Relaxed structures from a DFT study of the Si-terminated fluorite NiSi2(111) / 7 atomic planes of Ti-terminated rock-salt TiN(111) / Si-terminated fluorite NiSi2(111) junction

They can include metastable forms and reference structures, such as a clean host or a free molecule. Learned potentials proposed many of the starting structures, and made any amorphous part.

One of the parted halves (36 N, 28 Ni, 56 Si and 48 Ti atoms, net moment 7.2 μB), relaxed in r2SCAN with the first 42 atoms held:
168
Lattice="10.1732 0 0 -5.0866 8.8102 0 0 0 47" pbc="T T F"
Si 2.18 0.42 6.5
Si 8.72 1.678 6.5
Si 5.087 2.937 6.5
Si 1.453 4.195 6.5
Si -2.18 5.454 6.5
Si 4.36 6.713 6.5
Si 0.727 7.971 6.5
Ni 0 0 7.261
Ni 6.54 1.259 7.261
Ni 2.907 2.517 7.261
Ni -0.727 3.776 7.261
Ni 5.813 5.034 7.261
Ni 2.18 6.293 7.261
Ni -1.453 7.552 7.261
Si 4.36 0.839 8.022
Si 0.727 2.098 8.022
Si 7.267 3.356 8.022
Si 3.633 4.615 8.022
Si 0 5.873 8.022
Si -3.633 7.132 8.022
Si 2.907 8.391 8.022
Si 0 0 9.59
Si 6.54 1.259 9.59
Si 2.907 2.517 9.59
Si -0.727 3.776 9.59
Si 5.813 5.034 9.59
Si 2.18 6.293 9.59
Si -1.453 7.552 9.59
Ni 4.36 0.839 10.351
Ni 0.727 2.098 10.351
Ni 7.267 3.356 10.351
Ni 3.633 4.615 10.351
Ni 0 5.873 10.351
Ni -3.633 7.132 10.351
Ni 2.907 8.391 10.351
Si 2.18 0.42 11.112
Si 8.72 1.678 11.112
Si 5.087 2.937 11.112
Si 1.453 4.195 11.112
Si -2.18 5.454 11.112
Si 4.36 6.713 11.112
Si 0.727 7.971 11.112
Si 4.361 0.833 12.67
Si 0.72 2.076 12.685
Si 7.295 3.357 12.685
Si 3.639 4.615 12.693
Si 0 5.879 12.671
Si -3.618 7.132 12.67
Si 2.898 8.411 12.685
Ni 5.127 2.914 13.417
Ni 1.422 4.172 13.418
Ni 4.371 6.755 13.413
Ni 2.188 0.39 13.456
Ni 8.725 1.678 13.478
Ni -2.15 5.467 13.456
Ni 0.705 7.984 13.455
Si 2.92 2.514 14.132
Si 5.818 5.041 14.127
Si 2.184 6.288 14.12
Si 0.01 0.024 14.287
Si 6.564 1.243 14.29
Si -0.742 3.766 14.294
Si -1.447 7.548 14.29
Si 5.115 2.926 15.739
Si 1.445 4.181 15.739
Si 4.368 6.737 15.732
Si 2.201 0.409 15.801
Si -2.172 5.463 15.803
Si 0.722 7.962 15.801
Si 8.727 1.677 15.871
Ni 2.965 2.529 16.38
Ni 5.779 5.065 16.371
Ni 2.186 6.246 16.36
Ni 0.053 0.055 16.637
Ni 6.573 1.193 16.642
Ni -0.787 3.783 16.648
Ni -1.449 7.542 16.665
Si 4.349 0.851 17.23
Si 0.06 5.883 17.239
Si -3.647 7.094 17.235
Si 0.905 2.277 17.265
Si 7.033 3.412 17.263
Si 3.635 4.618 17.254
Si 2.996 8.153 17.269
Ti 2.776 0.183 19.265
Ti 2.778 3.111 19.289
Ti 5.349 4.663 19.285
Ti -2.291 6.131 19.281
Ti 2.715 6.111 19.277
Ti 0.173 7.579 19.279
Ti 5.356 1.696 19.38
Ti 0.2 4.584 19.389
Ti 5.28 7.607 19.376
Ti 7.824 0.253 19.486
Ti 0.206 1.657 19.484
Ti 7.89 3.164 19.494
N 4.449 0.231 20.514
N 1.922 1.67 20.509
N 4.475 3.177 20.455
N 1.923 4.609 20.455
N 7.02 4.646 20.51
N -0.617 6.103 20.514
N 4.44 6.101 20.451
N -3.169 7.556 20.511
N 1.893 7.569 20.504
N 9.52 0.204 20.587
N 6.999 1.723 20.591
N -0.597 3.146 20.593
Ti 1.074 0.216 21.75
Ti 3.605 1.702 21.7
Ti 1.087 3.174 21.747
Ti 6.132 3.17 21.747
Ti 3.612 4.63 21.673
Ti 1.081 6.1 21.701
Ti 6.15 6.087 21.7
Ti 3.615 7.541 21.743
Ti -1.475 7.565 21.718
Ti 6.148 0.222 21.752
Ti 8.699 1.691 21.797
Ti -1.471 4.637 21.755
N 2.773 0.224 22.993
N 7.842 0.212 23.022
N 0.234 1.689 23.022
N 5.302 1.696 23.003
N 2.78 3.162 22.99
N 7.846 3.172 23.023
N 0.228 4.632 23.004
N 5.299 4.641 22.991
N -2.327 6.106 22.994
N 2.759 6.084 22.99
N 0.216 7.558 22.994
N 5.307 7.559 23.001
Ti 4.458 0.227 24.263
Ti 9.544 0.219 24.285
Ti 1.922 1.688 24.27
Ti 7.001 1.697 24.286
Ti -0.621 3.16 24.287
Ti 4.459 3.165 24.26
Ti 1.921 4.628 24.26
Ti 7.004 4.635 24.271
Ti -0.623 6.098 24.264
Ti 4.457 6.094 24.259
Ti -3.171 7.562 24.263
Ti 1.911 7.563 24.27
N 1.071 0.223 25.49
N 6.153 0.222 25.491
N 3.616 1.693 25.487
N 8.699 1.692 25.499
N 1.074 3.16 25.491
N 6.154 3.165 25.491
N -1.475 4.631 25.491
N 3.612 4.629 25.485
N 1.068 6.093 25.488
N 6.152 6.1 25.487
N -1.475 7.566 25.484
N 3.609 7.562 25.491
Ti 2.766 0.222 26.635
Ti 7.85 0.22 26.639
Ti 0.225 1.692 26.639
Ti 5.304 1.69 26.635
Ti 2.765 3.161 26.631
Ti 7.849 3.163 26.639
Ti 0.221 4.633 26.636
Ti 5.307 4.629 26.631
Ti -2.322 6.1 26.635
Ti 2.765 6.096 26.631
Ti 0.219 7.565 26.635
Ti 5.311 7.564 26.635

One of the parted halves (28 Ni and 56 Si atoms), relaxed in r2SCAN with the first 42 atoms held:
84
Lattice="10.1732 0 0 -5.0866 8.8102 0 0 0 47" pbc="T T F"
Si 6.176 0.608 34.875
Si 2.543 1.867 34.875
Si -1.091 3.125 34.875
Si 5.449 4.384 34.875
Si 1.816 5.643 34.875
Si -1.817 6.901 34.875
Si 4.723 8.16 34.875
Ni 8.356 1.028 35.636
Ni 4.722 2.286 35.636
Ni 1.089 3.545 35.636
Ni -2.544 4.804 35.636
Ni 3.996 6.062 35.636
Ni 0.363 7.321 35.636
Ni -3.271 8.579 35.636
Si 3.996 0.189 36.397
Si 0.363 1.447 36.397
Si 6.902 2.706 36.397
Si 3.269 3.965 36.397
Si -0.364 5.223 36.397
Si 6.176 6.482 36.397
Si 2.543 7.74 36.397
Si 8.356 1.028 37.965
Si 4.723 2.286 37.965
Si 1.089 3.545 37.965
Si -2.544 4.804 37.965
Si 3.996 6.062 37.965
Si 0.363 7.321 37.965
Si -3.271 8.579 37.965
Ni 3.996 0.189 38.726
Ni 0.363 1.447 38.726
Ni 6.902 2.706 38.726
Ni 3.269 3.965 38.726
Ni -0.364 5.223 38.726
Ni 6.176 6.482 38.726
Ni 2.543 7.74 38.726
Si 6.176 0.608 39.487
Si 2.543 1.867 39.487
Si -1.091 3.125 39.487
Si 5.449 4.384 39.487
Si 1.816 5.643 39.487
Si -1.817 6.901 39.487
Si 4.723 8.16 39.487
Si 8.365 1.029 28.8
Si 4.732 2.287 28.799
Si 1.099 3.546 28.8
Si -2.534 4.805 28.799
Si 4.005 6.063 28.799
Si 0.372 7.322 28.799
Si -3.261 8.581 28.799
Ni 4.004 0.19 29.496
Ni 0.371 1.449 29.496
Ni 6.911 2.707 29.496
Ni 3.277 3.966 29.496
Ni -0.356 5.224 29.496
Ni 6.184 6.483 29.496
Ni 2.551 7.742 29.497
Si 6.183 0.61 30.18
Si 2.55 1.869 30.179
Si -1.083 3.127 30.18
Si 5.457 4.386 30.179
Si 1.824 5.645 30.18
Si -1.81 6.903 30.18
Si 4.73 8.162 30.18
Si 4.001 0.19 31.777
Si 0.367 1.449 31.777
Si 6.908 2.708 31.777
Si 3.274 3.966 31.777
Si -0.359 5.225 31.777
Si 6.181 6.483 31.777
Si 2.548 7.742 31.778
Ni 6.18 0.61 32.544
Ni 2.546 1.868 32.544
Ni -1.087 3.127 32.544
Ni 5.453 4.386 32.545
Ni 1.82 5.644 32.544
Ni -1.813 6.903 32.544
Ni 4.727 8.161 32.544
Si 8.36 1.03 33.311
Si 4.726 2.289 33.311
Si 1.093 3.547 33.311
Si -2.54 4.806 33.311
Si 4 6.065 33.311
Si 0.367 7.323 33.311
Si -3.267 8.582 33.311
